Relaxed structures from a DFT study of an O vacancy near the interface of amorphous HfO2 on amorphous In3GaZn2O8

They can include metastable forms and reference structures, such as a clean host or a free molecule. Learned potentials proposed many of the starting structures, and made any amorphous part.

A periodic cell (Ga10Hf40In30O159Zn20, charge +1, net moment 1 μB), relaxed in HSE06:
259
Lattice="11 0 0 0 11 0 0 0 26.6804" pbc="T T T"
O 7.926 0.835 0.049
In 1.663 9.288 0.244
O 4.357 5.792 0.33
O 5.046 0.067 0.578
Ga 0.805 4.12 0.744
O 3.384 8.293 0.677
O 10.396 5.481 0.862
In 9.633 1.846 0.962
Zn 5.08 1.952 1.12
O 0.036 7.897 1.164
O 7.134 5.56 1.409
Zn 6.749 7.499 1.488
O 7.691 9.301 1.467
In 9.752 9.535 1.778
O 0.609 2.634 1.923
O 1.841 5.178 1.921
O 0.757 10.268 1.884
In 1.927 1.008 1.962
In 4.669 9.575 1.977
Zn 7.207 0.339 2.093
In 3.586 6.56 2.076
O 3.579 2.215 2.442
O 6.481 2.444 2.43
Zn 5.977 4.287 2.407
In 8.892 5.136 2.435
Ga 0.64 6.562 2.38
O 9.182 0.443 2.483
O 9.182 3.139 2.793
O 5.246 7.715 2.775
O 3.082 10.495 3.015
O 2.028 7.493 3.149
Zn 3.035 3.868 3.283
O 4.583 5.11 3.389
O 5.814 10.768 3.417
O 10.342 6.148 3.574
In 1.491 9.345 3.782
Zn 4.259 0.922 3.865
O 10.236 9.15 3.887
Zn 7.661 2.392 3.969
In 0.024 3.26 4.044
O 7.814 5.607 4.224
O 0.664 1.217 4.312
In 9.876 0.137 4.574
O 1.829 4.068 4.718
In 5.678 6.604 4.692
In 9.143 7.466 4.714
O 7.185 8.121 4.811
O 7.948 0.689 4.971
In 6.586 9.978 5.283
O 3.461 1.34 5.516
O 9.808 3.726 5.625
O 7.048 3.094 5.707
O 3.743 6.926 5.654
O 1.807 9.331 5.812
Ga 8.059 4.658 5.855
In 1.52 1.048 6.288
In 2.566 5.258 6.257
O 4.697 9.727 6.266
O 6.284 5.537 6.359
Ga 3.322 8.481 6.547
O 10.606 0.02 6.557
O 9.844 7.93 6.58
Ga 4.248 0.412 6.921
Zn 5.49 3.599 6.899
In 7.591 1.42 7.003
Zn 0.263 9.156 7.025
O 7.378 10.349 7.196
O 5.538 1.583 7.426
O 3.818 4.272 7.514
O 8.786 5.292 7.459
O 0.986 5.511 7.505
In 10.557 3.958 7.672
O 2.732 0.264 7.923
O 0.842 2.231 7.921
Ga 9.13 7.014 7.968
O 9.073 2.315 8.073
Zn 6.342 6.053 8.185
O 2.826 8.098 8.278
In 10.288 0.579 8.591
O 6.32 4.086 8.82
O 7.523 7.538 8.76
O 0.469 9.761 8.892
Zn 1.463 6.711 9.004
In 7.019 9.642 9.089
O 10.401 7.013 9.302
Zn 5.408 1.313 9.439
Zn 2.117 1.932 9.374
In 2.608 9.777 9.55
In 4.296 4.46 9.565
O 5.002 10.379 9.584
O 7.285 1.257 9.707
O 9.022 10.035 9.739
In 8.012 3.368 9.754
O 10.028 4.232 9.8
O 5.256 6.414 9.844
O 3.973 2.451 9.9
O 2.65 5.646 10.267
Ga 10.491 8.794 10.278
O 10.412 1.188 10.538
O 1.317 8.021 10.73
O 2.308 0.443 10.752
Ga 9.797 5.899 10.795
In 6.996 7.044 10.994
In 3.766 7.179 11.136
In 8.498 0.578 11.245
O 1.639 2.955 11.2
O 8.006 5.263 11.175
O 6.633 9.06 11.165
O 9.16 7.657 11.339
Ga 5.154 10.118 11.543
In 10.6 3.022 11.582
O 3.559 9.14 11.567
O 8.503 2.698 11.77
Zn 0.748 0.376 11.856
In 3.557 1.909 11.932
O 4.036 4.056 12.121
In 2.027 4.774 12.119
O 10.799 9.679 12.104
O 5.424 0.873 12.221
O 10.868 5.223 12.185
O 5.396 6.74 12.552
In 1.317 8.314 12.802
Zn 8.052 4.206 12.908
O 8.053 10.695 13.021
In 9.117 8.794 13.092
O 10.833 1.52 13.168
O 2.592 6.587 13.197
Ga 4.976 5.085 13.274
O 2.625 1.004 13.578
O 5.206 9.853 13.681
O 6.397 4.087 13.8
O 10.695 7.486 13.88
O 1.241 3.938 13.971
Zn 5.873 8.044 13.972
O 7.73 7.745 14.111
Hf 6.373 0.405 14.203
Zn 3.379 10.362 14.334
O 9.19 4.609 14.43
Hf 10.975 5.577 14.381
Zn 9.798 0.744 14.697
Hf 1.201 2.035 14.686
O 2.231 8.764 14.682
O 4.332 5.29 15.018
O 5.225 1.918 15.096
Hf 3.149 6.981 15.345
O 8.093 0.43 15.388
O 0.506 10.965 15.403
Zn 8.298 6.7 15.561
O 10.449 2.449 15.672
O 4.903 7.969 15.671
Hf 5.84 3.883 15.767
O 1.493 5.919 15.836
O 2.48 2.375 16.236
O 5.885 10.762 16.192
O 10.015 5.942 16.276
O 3.137 10.715 16.298
O 7.501 2.788 16.391
Hf 9.257 3.865 16.444
O 6.986 5.422 16.395
Hf 1.385 9.738 16.657
Hf 4.364 1.206 16.841
O 7.656 7.917 17.069
Hf 5.833 8.923 17.191
Hf 7.802 0.899 17.31
O 4.7 3.381 17.35
O 2.53 7.819 17.298
O 10.82 8.284 17.376
O 0.143 4.098 17.616
Hf 0.651 6.409 17.644
O 9.495 10.67 17.665
Hf 2.02 3.298 17.913
O 8.637 4.628 18.248
O 5.966 1.259 18.331
O 9.257 2.053 18.269
Hf 9.059 8.797 18.329
Hf 7.09 6.01 18.353
O 5.326 7.377 18.423
O 4.518 9.877 18.532
O 7.244 10.01 18.513
O 1.31 10.654 18.48
O 3.383 1.885 18.68
O 2.198 5.169 18.705
O 0.913 2.112 19.134
Hf 10.502 0.546 19.23
Hf 3.612 8.126 19.329
Hf 5.263 2.983 19.435
Hf 10.06 3.651 19.441
O 5.993 4.807 19.359
O 10.697 5.858 19.515
O 8.371 7.173 19.499
O 1.499 7.703 19.733
O 10.033 9.476 19.997
Hf 5.923 10.687 20.02
Hf 2.529 0.651 20.067
O 6.835 2.434 20.536
Hf 1.546 5.76 20.606
O 3.633 6.566 20.635
O 4.54 1.018 20.725
O 9.86 1.918 20.729
O 2.752 9.684 20.718
O 8.758 4.476 20.78
O 5.13 9.037 20.93
O 0.676 0.167 21.002
O 0.522 3.971 21.03
O 4.311 3.666 21.145
Hf 9.324 6.331 21.125
Hf 0.733 9.061 21.161
O 7.38 10.657 21.352
O 2.342 1.901 21.708
O 0.129 6.966 21.882
Hf 7.492 3.474 22.011
Hf 0.377 2.124 22.055
O 8.075 7.606 22.096
Hf 4.41 5.47 22.177
O 6.421 5.204 22.377
O 2.292 5.593 22.504
Hf 4.174 2.136 22.65
Hf 3.939 9.145 22.568
Hf 8.226 9.53 22.633
O 1.992 8.552 22.794
O 10.239 9.401 22.786
O 4.234 0.039 23.131
O 8.837 5.34 23.128
O 6.21 2.345 23.306
O 8.867 2.598 23.331
O 4.794 7.353 23.268
O 4.069 4.052 23.63
O 0.652 0.663 23.73
Hf 1.415 6.848 23.745
O 0.432 3.206 23.815
Hf 7.254 6.589 23.763
O 7.24 8.657 24.219
O 8.62 10.918 24.247
Hf 9.731 4.135 24.521
O 3.243 1.834 24.578
Hf 10.527 10.251 24.647
Hf 7.512 1.69 24.726
O 10.972 5.871 24.796
O 3.749 9.208 24.829
O 6.156 0.157 24.976
O 5.793 5.827 25.014
O 2.825 6.281 25.034
O 0.637 8.472 25.219
Hf 4.15 0.11 25.272
Hf 1.206 1.888 25.279
O 8.413 6.361 25.494
O 8.086 3.469 25.588
Hf 3.868 4.338 25.593
Hf 4.48 7.396 25.555
Hf 7.35 9.792 26.013
Hf 10.121 7.093 26.139
O 9.324 9.079 26.078
O 10.833 0.562 26.189
O 10.625 3.134 26.223
O 2.171 3.533 26.291
Zn 6.808 4.739 26.315
O 5.33 3.228 26.383
O 2.386 0.317 26.504
O 5.973 8.381 26.554

A periodic cell (Ga20Hf80In60O319Zn40, charge +2), relaxed in HSE06:
519
Lattice="11 11 0 -11 11 0 0 0 26.6804" pbc="T T T"
O 7.891 11.812 0.055
O -5.726 14.456 0.05
In 1.679 20.283 0.192
In 1.623 9.287 0.271
O 4.292 16.735 0.305
O 4.357 5.905 0.355
O -6.038 11.043 0.511
O 5.034 11.076 0.602
Ga 0.855 4.093 0.746
O -7.607 8.277 0.669
O 3.383 8.344 0.698
Ga 0.721 15.137 0.741
In -1.416 1.901 0.93
O -0.498 5.399 0.915
In -1.385 12.796 0.944
O -0.662 16.507 0.877
O 0.337 7.811 1.125
Zn -5.956 12.854 1.118
Zn 5.021 12.954 1.124
O 0.024 18.919 1.133
O -4.019 5.319 1.428
Zn -4.155 7.384 1.401
O -3.621 9.69 1.438
O -3.843 16.616 1.412
O -2.2 7.351 1.532
Zn 6.738 7.533 1.531
O 7.725 9.288 1.491
In -1.233 20.603 1.722
In -1.449 9.382 1.789
O 0.604 2.618 1.919
In -6.176 9.536 1.945
O 0.643 10.246 1.901
O -10.233 10.264 1.858
In -9.072 11.998 1.925
O 0.543 13.634 1.913
O 1.788 16.166 1.922
O 1.926 5.106 1.963
In 4.636 9.576 1.978
In 1.837 11.979 1.983
Zn -5.226 15.228 1.966
In 3.575 6.584 2.118
Zn 7.176 11.339 2.093
In 3.596 17.547 2.059
In -2.142 5.28 2.335
Zn -3.809 11.46 2.251
Ga 0.616 17.577 2.344
Ga 0.675 6.474 2.397
O 3.5 13.206 2.425
O -4.521 13.383 2.408
O -1.803 11.399 2.473
O 9.172 11.489 2.467
O -7.435 13.178 2.458
O 6.39 13.326 2.509
Zn 5.909 15.173 2.496
In -2.151 16.131 2.476
O -1.854 3.225 2.74
O -5.687 7.644 2.726
O 5.238 7.726 2.815
O -1.852 14.141 2.828
O -7.891 10.44 2.932
O 3.026 10.482 3.002
O 2.023 18.465 3.13
Zn 2.956 14.875 3.237
Zn 3.062 3.86 3.292
O 4.648 5.066 3.307
O 2.035 7.411 3.263
O 5.779 10.732 3.424
O 4.525 16.083 3.419
O -5.246 10.755 3.516
O -0.701 17.226 3.534
O -0.56 5.982 3.649
In 1.431 9.29 3.716
In 1.519 20.332 3.732
Zn 4.231 11.919 3.83
O -0.819 9.1 3.88
Zn -6.812 11.859 3.875
Zn 7.723 13.404 3.932
O -0.759 20.184 3.859
In -0.003 3.367 3.986
Zn -3.416 13.463 3.984
In -0.011 14.233 4.041
O -3.156 5.632 4.223
O 0.637 1.28 4.306
O 0.64 12.205 4.29
O -3.153 16.649 4.273
In -1.149 11.111 4.529
In 9.89 11.17 4.545
In 5.71 6.544 4.645
O 1.848 4.017 4.743
In -5.297 6.607 4.657
In -1.835 7.385 4.673
O 1.783 15.058 4.707
In -1.846 18.511 4.719
O -3.788 8.121 4.828
O 7.196 8.126 4.788
O 7.952 11.68 4.944
O -3.062 11.708 4.951
In -4.417 9.963 5.309
In 6.57 9.968 5.264
O -7.567 12.326 5.525
O 3.442 12.328 5.493
O -1.213 3.673 5.617
O 3.766 6.902 5.639
O -1.191 14.749 5.628
O 3.756 17.922 5.635
O -3.949 14.115 5.732
O 7.04 14.091 5.665
Ga -2.94 4.646 5.829
O -9.195 9.302 5.765
O 1.785 9.34 5.755
Ga -2.935 15.677 5.881
In 2.563 5.259 6.247
O 4.682 9.721 6.244
In 2.569 16.253 6.221
O -4.722 5.527 6.332
O -6.307 9.718 6.301
In 1.507 12.005 6.26
In -9.506 12.12 6.267
O -4.716 16.546 6.364
O -1.151 7.903 6.543
Ga -7.685 8.472 6.525
Ga 3.302 8.473 6.486
O -0.418 11.008 6.52
O 10.612 11.03 6.538
O -1.146 18.944 6.583
Ga -6.779 11.406 6.933
Ga 4.238 11.407 6.896
Zn -5.515 14.603 6.91
Zn 5.487 14.6 6.867
Zn 0.253 9.143 6.99
In -3.411 12.422 6.991
In 7.586 12.42 6.962
Zn 0.286 20.176 7.006
O -3.604 10.354 7.195
O 7.358 10.351 7.175
O -2.217 5.29 7.429
O -5.47 12.575 7.407
O 5.532 12.579 7.395
O 3.813 4.278 7.517
O 0.98 5.504 7.494
O 3.813 15.267 7.485
O -2.204 16.3 7.476
O 0.997 16.504 7.486
In -0.458 3.958 7.656
In -0.431 14.955 7.667
O 0.826 2.246 7.926
Ga -1.873 7.013 7.941
O -8.302 11.274 7.922
O 2.726 11.252 7.903
O 0.837 13.209 7.895
Ga -1.869 18.027 7.968
O -1.947 2.304 8.059
O -1.926 13.316 8.056
Zn -4.662 6.048 8.159
O 2.791 8.101 8.219
Zn -4.67 17.066 8.187
O 2.8 19.103 8.253
In -0.719 11.575 8.569
In 10.28 11.578 8.576
O -3.482 7.536 8.734
O 7.52 7.547 8.749
O -4.682 15.09 8.818
O 6.315 15.082 8.795
O 0.453 9.76 8.857
O 0.459 20.765 8.88
Zn 1.461 6.713 8.988
Zn 1.461 17.71 8.985
In -3.987 9.638 9.08
In 7.007 9.648 9.074
O -0.609 7.011 9.282
O -0.596 18.014 9.297
Zn -5.589 12.317 9.429
Zn 5.395 12.308 9.412
Zn -8.886 12.925 9.368
Zn 2.114 12.915 9.351
In -8.405 9.775 9.543
In 2.597 9.76 9.526
In 4.288 15.459 9.539
In 4.292 4.463 9.568
O -5.992 10.385 9.569
O 4.987 10.376 9.57
In -3.001 3.359 9.742
O -1.986 10.038 9.728
O 9.013 10.036 9.72
O -3.713 12.272 9.695
O 7.267 12.252 9.701
In -2.984 14.374 9.744
O -0.986 4.229 9.783
O -5.75 6.411 9.824
O -0.966 15.23 9.791
O 5.259 6.415 9.855
O 3.964 13.45 9.881
O -7.028 13.451 9.891
O 2.645 16.644 10.248
O 2.65 5.661 10.263
Ga -0.517 8.794 10.257
Ga -0.513 19.798 10.268
O -0.596 1.187 10.525
O -0.593 12.189 10.519
O 1.308 8.038 10.703
O 2.303 11.431 10.733
O 1.317 19.032 10.716
Ga -1.211 5.898 10.776
O -8.695 11.441 10.752
Ga -1.202 16.898 10.787
In -4.012 7.041 10.977
In 7.001 7.051 11.003
O 6.622 9.064 11.144
In 3.762 18.171 11.132
O 1.638 2.959 11.187
O -3.001 5.261 11.158
In 3.78 7.17 11.163
O -4.367 9.058 11.152
In -2.507 11.583 11.235
In 8.49 11.575 11.231
O 1.639 13.947 11.191
O -2.993 16.265 11.168
O -1.847 7.656 11.322
O -1.843 18.66 11.33
O -7.435 9.138 11.54
Ga -5.845 10.119 11.536
Ga 5.144 10.115 11.534
In -0.404 3.023 11.568
O 3.55 9.135 11.558
In -0.399 14.019 11.576
O -2.503 2.697 11.756
Zn -10.258 11.382 11.85
Zn 0.742 11.377 11.835
O -2.493 13.701 11.76
In -7.44 12.908 11.925
In 3.549 12.904 11.92
O 4.042 4.067 12.106
In 2.027 4.774 12.109
O -0.206 9.682 12.086
O 4.036 15.053 12.109
In 2.026 15.772 12.107
O -0.207 20.683 12.091
O -0.13 5.227 12.162
O -5.575 11.873 12.212
O 5.413 11.866 12.214
O -0.13 16.221 12.173
O -5.601 6.742 12.539
O 5.412 6.746 12.573
In 1.324 8.331 12.784
In 1.319 19.317 12.791
Zn -2.954 4.206 12.895
Zn -2.944 15.204 12.905
O -2.947 10.702 13.015
O 8.038 10.687 13
In -1.887 8.796 13.075
In -1.883 19.796 13.088
O -0.162 1.533 13.158
O 2.603 6.601 13.179
O -0.162 12.512 13.162
O 2.598 17.588 13.168
Ga 4.992 5.079 13.269
Ga 4.964 16.091 13.265
O -8.368 12.02 13.578
O 2.634 12 13.582
O 5.202 9.847 13.682
O -5.796 9.854 13.672
O -4.6 15.067 13.795
O 6.395 15.108 13.795
O -0.299 7.495 13.853
O -0.304 18.486 13.863
O 1.245 3.949 13.963
Zn -5.131 8.045 13.966
Zn 5.874 8.046 14.029
O 1.244 14.94 13.961
O 7.734 7.744 14.108
O -3.27 7.756 14.108
Hf -4.621 11.397 14.214
Hf 6.367 11.401 14.193
Zn -7.623 10.371 14.337
O -1.8 4.606 14.405
Hf -0.023 5.588 14.361
Zn 3.387 10.362 14.36
O -1.803 15.603 14.421
Hf -0.026 16.579 14.376
Hf 1.207 2.042 14.689
O -8.76 8.768 14.657
O 2.228 8.769 14.685
Zn 9.808 11.747 14.684
Zn -1.199 11.751 14.705
Hf 1.203 13.042 14.678
O 4.344 5.295 15.009
O 4.327 16.302 15.009
O -5.775 12.909 15.099
O 5.229 12.93 15.082
Hf 3.167 6.98 15.326
Hf 3.144 18.002 15.348
O -10.486 10.974 15.386
O 0.526 10.983 15.417
O -2.896 11.406 15.402
O 8.097 11.429 15.356
Zn -2.709 6.726 15.57
Zn -2.705 17.715 15.571
O -0.552 2.447 15.671
O -6.088 7.97 15.673
O 4.888 7.999 15.718
O -0.547 13.453 15.665
O 1.495 5.947 15.82
Hf -5.151 14.866 15.768
Hf 5.838 14.908 15.759
O 1.491 16.924 15.823
O -0.988 5.949 16.247
O -5.12 10.75 16.187
O 5.884 10.77 16.2
O -8.528 13.394 16.243
O 2.488 13.356 16.232
O -7.873 10.723 16.298
O 3.174 10.681 16.347
O -0.99 16.945 16.269
Hf -1.744 3.873 16.417
O -4.023 5.44 16.396
O -3.493 13.773 16.386
O 7.506 13.802 16.357
Hf -1.745 14.87 16.442
O -3.998 16.407 16.384
Hf 1.381 9.734 16.656
Hf -9.633 9.761 16.68
Hf 4.366 12.232 16.819
Hf -6.633 12.197 16.85
O -3.323 7.924 17.084
O 7.626 7.927 17.073
Hf -5.153 8.917 17.195
O 2.531 7.812 17.308
Hf 5.829 8.966 17.282
Hf -3.176 11.892 17.331
Hf 7.815 11.909 17.274
O 4.687 14.407 17.346
O 2.522 18.831 17.281
O -0.18 19.284 17.332
O -0.173 8.273 17.381
O -6.293 14.376 17.353
O 0.146 4.118 17.595
Hf 0.616 6.378 17.633
O 0.143 15.101 17.607
Hf 0.656 17.414 17.639
O -1.463 10.662 17.675
O 9.504 10.685 17.652
Hf 2.013 3.3 17.927
Hf 2.013 14.287 17.911
O -2.341 4.653 18.213
O -2.361 15.619 18.248
O -1.775 2.061 18.289
O -5.035 12.255 18.331
O 5.978 12.298 18.296
O -1.737 13.039 18.281
Hf -3.917 17.001 18.346
Hf -1.932 19.803 18.296
Hf -3.897 6.012 18.365
O 5.299 7.329 18.411
O -5.663 7.364 18.424
Hf -1.923 8.803 18.366
O -6.472 9.877 18.515
O -3.738 10.022 18.523
O 7.258 10.052 18.506
O 1.395 10.597 18.503
O -9.719 10.69 18.48
O 2.188 5.192 18.708
O -7.633 12.884 18.682
O 3.401 12.873 18.683
O 2.203 16.16 18.695
O 4.598 9.799 18.755
O 0.875 2.127 19.138
O 0.915 13.092 19.09
Hf 3.514 8.053 19.194
Hf -0.439 11.52 19.239
Hf -7.379 8.135 19.346
Hf 10.433 11.549 19.29
Hf -0.934 3.675 19.433
Hf -5.749 13.976 19.444
Hf 5.231 13.985 19.419
Hf -0.933 14.639 19.439
O -4.989 15.788 19.367
O 6.071 15.751 19.387
O -0.311 5.866 19.522
O -2.63 7.175 19.511
O -0.303 16.861 19.506
O -2.642 18.176 19.475
O 1.517 18.698 19.732
O 1.469 7.723 19.76
O -0.883 20.402 19.908
O -0.934 9.482 20.021
Hf -5.091 10.693 20.025
Hf 6.251 11 20.144
Hf 2.649 11.566 20.076
Hf -8.511 11.66 20.073
O 6.798 13.242 20.525
O -4.163 13.422 20.521
Hf 1.536 5.781 20.637
O 3.652 6.611 20.63
Hf 1.549 16.759 20.594
O 3.654 17.557 20.62
O -2.294 4.479 20.736
O -8.283 9.7 20.716
O -6.476 12.03 20.717
O -1.085 12.86 20.723
O -1.152 2.01 20.75
O 2.985 9.585 20.777
O 4.572 12.041 20.766
O -2.223 15.473 20.786
O -5.916 9.027 20.898
O 0.522 4.012 21.031
O 8.017 10.873 21.014
O 0.797 11.114 20.999
O -10.373 11.179 21.014
O 0.538 14.956 21.006
O 4.34 14.689 21.135
Hf -1.694 17.355 21.12
Hf -1.679 6.321 21.153
Hf 0.787 9.045 21.232
O -6.697 14.686 21.161
Hf 0.691 20.059 21.168
O -3.672 10.621 21.389
O 5.864 9.628 21.674
O -8.681 12.918 21.705
O 2.364 12.916 21.651
O 0.132 6.976 21.906
O 0.118 17.965 21.872
Hf 0.416 13.11 22.042
Hf 7.491 14.421 21.961
Hf -3.548 14.505 21.986
Hf 0.359 2.167 22.072
O -2.949 7.589 22.092
O -2.969 18.641 22.062
Hf 4.375 5.497 22.203
Hf 4.436 16.5 22.182
O -4.552 5.156 22.401
O -4.608 16.231 22.363
O 2.278 5.632 22.534
Hf 7.976 9.606 22.507
O 2.297 16.613 22.485
Hf -7.09 9.136 22.559
Hf 4.055 9.231 22.644
Hf -2.767 9.502 22.646
Hf -6.844 13.149 22.656
Hf 4.138 13.187 22.663
O -0.911 20.395 22.736
O 2.03 8.561 22.843
O -0.747 9.401 22.793
O 1.966 19.56 22.802
O -2.098 5.37 23.083
O -6.79 11.026 23.102
O -2.18 16.401 23.104
O 4.834 7.37 23.242
O 4.054 11.148 23.207
O -6.201 7.358 23.254
O 6.184 13.322 23.264
O -4.814 13.36 23.271
O -2.134 13.622 23.259
O -2.206 2.666 23.354
O 4.053 15.083 23.607
O 0.591 0.678 23.702
O 0.65 11.675 23.733
O -6.919 15.067 23.68
Hf -3.794 17.645 23.721
Hf 1.397 17.848 23.737
O 0.381 3.242 23.819
Hf -3.709 6.556 23.793
Hf 1.368 6.883 23.811
O 0.422 14.22 23.791
O 7.162 8.662 24.249
O -2.381 10.909 24.224
O 8.512 10.941 24.183
O -3.682 8.617 24.264
Hf -1.293 15.159 24.464
Hf -1.306 4.222 24.592
O -7.779 12.817 24.556
Hf -0.577 21.248 24.556
Hf -0.479 10.261 24.665
Hf -3.459 12.69 24.653
Hf 7.467 12.709 24.733
O 3.214 12.96 24.653
O -7.27 9.181 24.82
O 3.81 9.255 24.821
O -0.054 16.881 24.796
O -0.044 5.921 24.916
O -4.873 11.197 24.945
O -5.216 5.808 25.006
O 5.764 5.868 25.023
O 6.096 11.182 24.978
O 2.804 17.274 25.01
O 2.84 6.319 25.052
O 0.586 8.523 25.232
Hf -6.892 11.095 25.232
O 0.595 19.484 25.19
Hf 1.151 1.883 25.261
Hf 4.101 11.187 25.313
Hf 1.16 12.93 25.282
O -2.991 14.536 25.449
O -2.564 6.154 25.479
O -2.627 17.389 25.486
Hf 3.862 4.434 25.635
Hf -6.524 7.362 25.557
Hf 4.492 7.455 25.582
Hf 3.808 15.285 25.574
O -2.901 3.414 25.673
Hf 7.31 9.809 26.001
Hf -3.705 9.874 26.048
O -0.238 0.557 26.143
Hf -0.907 18.121 26.12
O -1.715 20.099 26.051
O -0.361 3.125 26.219
O -1.705 9.155 26.203
O -0.176 11.599 26.182
O -0.456 14.166 26.204
O 2.19 3.531 26.264
Zn -4.256 4.664 26.312
O 5.282 14.147 26.324
O 2.087 14.571 26.303
Zn -4.047 15.917 26.253
Hf -0.982 7.108 26.35
O -5.002 8.319 26.538
O -8.667 11.317 26.462
O 2.353 11.329 26.532
O 5.952 8.423 26.63
O -3.061 11.973 26.604
